Relaxed point defects in Ag2BeSiS4 (I-4)

Each is one defect in a periodic cell, named by the atoms that it adds and removes. Nearby atoms may have rearranged, and its site needn't be the most stable one. Unless it was free, the lattice is the bulk crystal's, which may come from another functional.

One interstitial Fe atom (Ag12Be6FeS24Si6, charge +4, atomic moments summing to 3.8 μB), relaxed in r2SCAN:
49
Lattice="-8.4421 2.814 -4.8256 -2.814 8.4421 4.8256 2.814 8.4421 -4.8256" pbc="T T T"
Ag -5.601 11.102 -9.481
Ag -5.654 8.476 -7.308
Si -2.981 11.287 -7.215
Ag -5.683 14.064 -7.154
S -7.029 6.736 -5.966
S -4.284 10.198 -5.983
S -7.083 12.333 -5.957
Be -5.647 5.656 -4.79
Ag -8.467 8.449 -4.769
Ag -2.856 8.486 -4.799
Be -5.674 11.273 -4.795
Ag -8.456 14.115 -4.785
Ag -2.846 14.131 -4.708
Be -0.035 11.255 -4.648
S -6.676 15.534 -3.653
S -6.768 4.256 -3.631
S -4.555 7.009 -3.626
S 0.975 7.047 -3.599
S -6.676 9.821 -3.628
S -1.123 9.855 -3.582
S -4.576 12.671 -3.615
Fe -2.843 2.83 -2.769
Ag -2.743 5.726 -2.407
Si -5.628 8.405 -2.433
Si -0.04 8.464 -2.354
Ag -8.398 11.232 -2.387
Si -5.639 14.118 -2.444
Si -0.016 14.071 -2.371
Ag -2.885 16.806 -2.433
Ag -2.844 11.281 -2.314
S -1.454 1.77 -1.193
S -4.24 3.868 -1.197
S -7.021 7.36 -1.204
S -4.196 9.42 -1.18
S -9.837 9.51 -1.193
S -7.09 13.097 -1.229
S -4.288 15.161 -1.152
S -1.409 7.395 -1.115
S -1.442 13.033 -1.138
Ag -5.606 11.29 -0.676
Be -8.458 8.373 -0.115
Be -2.835 14.168 -0.061
Be -2.802 8.418 0.075
S -1.772 4.225 1.237
S -3.878 7.028 1.231
S -1.723 9.836 1.237
S -7.392 9.954 1.215
S -3.897 12.572 1.232
Si -2.693 11.238 2.474

One interstitial Fe atom (Ag12Be6FeS24Si6, atomic moments summing to 2 μB), loosely relaxed in r2SCAN:
49
Lattice="-8.4421 2.814 -4.8256 -2.814 8.4421 4.8256 2.814 8.4421 -4.8256" pbc="T T T"
Ag -5.619 11.174 -9.526
Ag -5.474 8.371 -7.214
S -4.225 10.241 -6.033
S -7.056 12.347 -6.01
S -6.961 6.603 -5.775
Ag -2.853 8.469 -4.82
Be -5.636 11.281 -4.844
Be 0.007 11.256 -4.818
Be -5.45 5.645 -4.7
S -6.691 15.43 -3.778
S -6.621 9.818 -3.668
S -4.566 12.667 -3.653
S -6.603 4.209 -3.642
S 0.941 6.995 -3.598
S -1.069 9.871 -3.643
S -4.444 7.019 -3.503
Fe 0.374 4.851 -2.563
Si -5.621 14.111 -2.492
Si -5.585 2.808 -2.412
Ag -8.393 5.593 -2.43
Ag -2.532 5.622 -2.417
Si -5.579 8.444 -2.403
Si -0.033 8.492 -2.394
Ag -8.338 11.203 -2.396
Ag -2.796 11.294 -2.39
S -4.251 15.291 -1.366
S -4.153 3.862 -1.234
S -7.018 7.404 -1.221
S -9.856 9.513 -1.206
S -4.216 9.534 -1.17
S -7.02 13.091 -1.242
S -1.429 13.099 -1.221
S -1.394 1.698 -1.099
S -1.43 7.489 -1.136
Be -2.973 14.152 -0.203
Ag -5.62 5.583 -0.067
Be -8.454 8.434 -0.056
Ag -5.833 11.169 -0.135
Ag -0.055 5.681 0.009
Be -2.846 8.485 0.047
Ag -0.167 11.266 0.029
S -4.005 12.706 0.817
S -3.866 7.001 1.125
S -1.751 4.209 1.214
S -7.424 9.797 1.198
S -1.759 9.774 1.287
Ag -5.508 8.529 2.319
Si -2.808 5.642 2.383
Si -2.739 11.167 2.571

One interstitial Fe atom (Ag12Be6FeS24Si6, charge -2, atomic moments summing to 2 μB), loosely relaxed in r2SCAN:
49
Lattice="-8.4421 2.814 -4.8256 -2.814 8.4421 4.8256 2.814 8.4421 -4.8256" pbc="T T T"
Ag -5.496 8.422 -7.419
S -4.244 10.161 -6.102
S -6.922 12.393 -6.049
S -6.904 6.507 -5.877
Ag -8.279 8.554 -5.048
Ag -2.695 8.517 -4.864
Be -5.413 5.582 -4.803
Be -5.545 11.273 -4.837
Ag -8.439 19.358 -4.785
S -6.633 15.316 -3.804
S -6.591 4.139 -3.729
S -4.483 7.107 -3.672
S -6.621 9.88 -3.687
S -1.647 4.511 -3.605
S -1.082 10.014 -3.577
S -4.444 12.58 -3.581
S 0.802 7.111 -3.541
Fe 0.413 4.714 -2.741
Si -0.157 13.769 -2.659
Ag -8.393 5.638 -2.645
Si -5.603 2.724 -2.488
Si -5.558 8.491 -2.453
Si -5.56 14.05 -2.497
Si -0.035 8.615 -2.356
Ag -2.067 12.05 -2.377
Ag -8.382 11.103 -2.305
Ag -3.044 5.875 -2.055
S -9.918 9.298 -1.357
S -4.194 15.221 -1.356
S -6.995 7.39 -1.317
S -4.134 9.604 -1.339
S -6.937 12.984 -1.254
S -4.215 3.712 -1.242
S -1.402 1.539 -1.141
S -1.374 7.58 -1.098
Be -8.503 8.356 -0.158
Be -2.705 2.748 -0.06
Ag -5.627 5.564 -0.114
Ag -0.149 10.996 -0.111
S -1.475 13.061 -0.09
Be -2.878 8.528 -0.017
Ag -5.563 11.082 0.04
Be -3.211 14.082 0.092
S -1.56 4.234 0.841
S -3.846 6.997 0.956
S -7.446 9.734 1.092
S -1.781 9.651 1.342
Ag -5.51 8.424 2.167
Si -2.746 11.074 2.576

One interstitial Fe atom (Ag12Be6FeS24Si6, charge -4), loosely relaxed in r2SCAN:
49
Lattice="-8.4421 2.814 -4.8256 -2.814 8.4421 4.8256 2.814 8.4421 -4.8256" pbc="T T T"
Ag -5.644 8.582 -7.192
Si -2.786 11.297 -7.16
S -6.996 6.728 -6.025
S -4.233 10.257 -5.964
S -7.052 12.157 -6.04
Ag -8.1 14.303 -5.242
Be -5.626 5.713 -4.87
Ag -2.938 8.445 -4.814
Be -5.69 11.241 -4.789
Be 0.004 11.066 -4.602
Ag -2.787 14.097 -4.633
S 1.269 7.092 -3.999
S -6.705 9.744 -3.671
S -4.739 12.709 -3.668
S -6.6 4.283 -3.562
S -1.044 9.54 -3.566
S -6.656 15.666 -3.642
S -4.569 6.996 -3.541
Ag -8.386 11.479 -2.592
Ag -8.516 5.65 -2.46
Si 0.108 8.098 -2.457
Si -5.684 14.18 -2.494
Si -5.676 8.403 -2.377
Ag -2.956 5.534 -2.144
Si -0.146 14.069 -1.906
S -2.267 12.834 -1.781
Ag -2.064 10.47 -1.526
S -9.566 9.664 -1.286
S -4.332 15.255 -1.264
S -7.037 13.109 -1.21
S -1.412 7.231 -1.084
S -7.062 7.365 -1.136
S -4.345 9.398 -1.081
S -1.406 2.023 -1.017
S -4.302 3.776 -0.947
Be -3.28 13.742 -0.311
Be -8.377 8.615 0.007
Fe -1.137 13.645 -0.003
Ag -0.208 5.295 0.091
Be -2.835 8.347 0.087
Ag -5.69 11.24 0.059
S -1.842 9.881 1.118
S -3.801 7.006 1.341
S -4.077 12.696 1.253
S -7.338 9.862 1.354
Si -1.919 12.114 1.401
S -1.989 4.193 1.457
Ag -5.264 8.535 2.745
Ag -2.59 8.739 4.415

One interstitial Fe atom (Ag12Be6FeS24Si6, charge -3, atomic moments summing to 2.7 μB), loosely relaxed in r2SCAN:
49
Lattice="-8.4421 2.814 -4.8256 -2.814 8.4421 4.8256 2.814 8.4421 -4.8256" pbc="T T T"
Ag -5.777 8.575 -7.178
S -7.082 12.15 -6.091
S -6.991 6.65 -5.989
S -4.256 10.249 -6.029
Ag -7.825 14.409 -5.384
Be -5.59 5.657 -4.856
Be -5.702 11.231 -4.842
Ag -2.98 8.542 -4.73
Be -0.002 11.076 -4.662
Ag -2.754 14.135 -4.601
S 1.056 7.056 -3.857
S -4.889 12.868 -3.883
S -6.638 9.734 -3.674
S -6.597 4.242 -3.6
S -6.69 15.771 -3.614
S -4.562 6.97 -3.534
S -1.135 9.699 -3.486
Ag -8.26 11.377 -2.565
Ag -8.418 5.636 -2.501
Si -0.006 8.212 -2.476
Si -5.756 14.22 -2.53
Si -5.626 8.39 -2.351
Si -5.583 2.849 -2.348
Ag -2.96 5.513 -2.145
Ag -2.535 16.885 -2.098
Si 0.078 14.048 -1.981
S -2.641 12.876 -1.849
Ag -1.892 10.649 -1.277
S -9.568 9.717 -1.205
S -7.006 13.079 -1.214
S -4.466 15.31 -1.234
S -1.389 7.232 -1.138
S -7.039 7.391 -1.119
S -4.251 9.397 -1.108
S -1.451 1.928 -1.044
S -4.312 3.791 -0.944
Be -3.571 13.732 -0.334
Fe -1.263 13.389 -0.196
Be -8.331 8.644 0.043
Ag -5.549 11.266 0.029
Ag -0.084 5.401 0.067
Be -2.81 8.313 0.094
S -1.751 9.761 1.189
S -7.263 9.909 1.333
S -1.858 4.204 1.351
S -3.741 6.978 1.375
S -3.964 12.685 1.351
Si -1.861 11.932 1.5
Ag -2.744 8.637 4.609

One interstitial Fe atom (Ag12Be6FeS24Si6, charge -1, atomic moments summing to 1.2 μB), loosely relaxed in r2SCAN:
49
Lattice="-8.4421 2.814 -4.8256 -2.814 8.4421 4.8256 2.814 8.4421 -4.8256" pbc="T T T"
Ag -5.59 8.481 -7.317
S -6.904 6.65 -6.109
S -4.235 10.209 -6.034
S -7.013 12.332 -6.038
Be -5.563 5.609 -4.896
Ag -2.822 8.4 -4.866
Be -5.653 11.226 -4.828
Be -0.042 11.146 -4.695
Ag -8.293 19.403 -4.592
S -6.697 9.735 -3.777
S -6.633 4.212 -3.675
S -4.563 12.666 -3.693
S -6.707 15.429 -3.738
S -4.552 6.993 -3.643
S 0.942 7.056 -3.595
S -1.208 9.835 -3.518
Ag -8.375 5.628 -2.457
Ag -2.704 5.757 -2.498
Si -5.625 8.441 -2.48
Ag -8.286 11.251 -2.517
Si -5.606 14.091 -2.483
Si -5.631 2.795 -2.434
Si -0.043 8.479 -2.361
Ag -2.834 11.395 -2.311
Fe -1.982 3.211 -2.123
S -4.198 15.266 -1.391
S -9.785 9.508 -1.278
S -4.164 3.751 -1.213
S -7.002 7.383 -1.223
S -4.214 9.47 -1.249
S -6.941 13.009 -1.215
S -1.365 7.428 -1.071
S -1.429 13.159 -1.117
S -1.321 1.636 -0.725
Ag -0.53 5.124 -0.527
Ag -5.542 5.592 -0.091
Be -8.472 8.385 -0.08
Ag -0.089 11.241 -0.059
Be -2.938 14.242 -0.083
Be -2.838 8.444 0.013
Ag -5.621 11.124 0.095
S -3.784 12.666 0.965
S -7.482 9.79 1.147
S -3.916 7.061 1.196
S -1.715 9.767 1.19
S -1.878 4.148 1.351
Si -2.849 5.679 2.427
Ag -5.467 8.853 2.382
Si -2.758 11.224 2.357

One interstitial Fe atom (Ag12Be6FeS24Si6, charge +1, atomic moments summing to 2.9 μB), loosely relaxed in r2SCAN:
49
Lattice="-8.4421 2.814 -4.8256 -2.814 8.4421 4.8256 2.814 8.4421 -4.8256" pbc="T T T"
Ag -5.619 11.217 -9.575
Ag -5.276 8.849 -7.468
S -7.059 6.691 -6.081
S -6.962 12.257 -6.086
S -4.095 10.296 -5.916
Be -5.622 5.634 -4.869
Ag -8.438 8.379 -4.771
Be -0.009 11.246 -4.793
Be -5.612 11.261 -4.808
Ag -2.812 14.04 -4.842
Ag -2.806 8.433 -4.742
Ag -8.359 13.764 -4.691
S -6.649 4.222 -3.661
S -4.6 7.035 -3.665
S -6.666 9.835 -3.665
S -6.718 15.446 -3.702
S 0.997 6.971 -3.646
S -1.044 9.83 -3.594
S -4.583 12.682 -3.626
Si -5.565 2.863 -2.416
Ag -8.387 5.645 -2.445
Ag -2.831 5.721 -2.396
Si -5.633 8.433 -2.43
Si -0.016 8.414 -2.384
Ag -8.408 11.242 -2.449
Ag -2.842 11.245 -2.402
Si -5.65 14.074 -2.426
S -4.153 3.893 -1.2
S -7.025 7.393 -1.19
S -9.844 9.505 -1.189
S -4.216 9.458 -1.203
S -7.043 13.022 -1.209
S -1.423 13.013 -1.187
S -4.269 15.173 -1.23
S -1.428 1.713 -1.106
S -1.383 7.371 -1.133
Ag -5.685 11.185 -0.082
Be -2.909 14.105 -0.112
Be -8.438 8.443 -0.038
Be -2.847 8.392 -0.005
S -1.77 4.2 1.23
S -3.885 7 1.196
S -7.409 9.837 1.198
S -1.837 9.8 1.228
S -3.973 12.616 1.195
Fe -1.518 12.843 1.219
Si -2.797 5.635 2.417
Ag -5.61 8.474 2.385
Si -2.911 11.208 2.44

One interstitial Fe atom (Ag12Be6FeS24Si6, charge +3, atomic moments summing to 4.6 μB), loosely relaxed in r2SCAN:
49
Lattice="-8.4421 2.814 -4.8256 -2.814 8.4421 4.8256 2.814 8.4421 -4.8256" pbc="T T T"
Ag -5.612 11.106 -9.498
Ag -5.654 8.453 -7.306
Si -2.963 11.268 -7.226
Ag -5.669 14.067 -7.197
S -7.02 6.713 -5.96
S -4.26 10.183 -5.996
S -7.055 12.315 -5.989
Be -5.628 5.637 -4.799
Ag -8.452 8.452 -4.769
Ag -2.846 8.46 -4.794
Be -5.653 11.263 -4.824
Ag -8.421 14.094 -4.795
Be -0.027 11.248 -4.651
Ag -2.832 14.132 -4.704
S -6.739 4.229 -3.653
S -6.657 15.537 -3.657
S -4.545 6.984 -3.62
S 0.98 7.021 -3.613
S -6.635 9.808 -3.644
S -1.1 9.84 -3.599
S -4.572 12.665 -3.642
Fe -2.826 2.822 -2.779
Si -5.625 14.112 -2.468
Ag -2.706 5.711 -2.422
Si -5.609 8.392 -2.433
Si -0.018 8.457 -2.373
Ag -8.37 11.204 -2.412
Si -0.005 14.056 -2.369
Ag -2.872 16.793 -2.448
Ag -2.844 11.266 -2.338
S -1.441 1.766 -1.204
S -4.223 3.856 -1.209
S -7.015 7.353 -1.212
S -4.183 9.406 -1.175
S -9.827 9.504 -1.198
S -1.421 13.017 -1.151
S -7.075 13.087 -1.25
S -4.272 15.14 -1.168
S -1.392 7.392 -1.133
Ag -5.593 11.283 -0.688
Be -8.448 8.367 -0.124
Be -2.812 14.148 -0.09
Be -2.781 8.41 0.069
S -1.768 4.226 1.217
S -3.852 7.021 1.224
S -1.708 9.825 1.228
S -7.372 9.941 1.204
S -3.874 12.555 1.219
Si -2.669 11.222 2.462
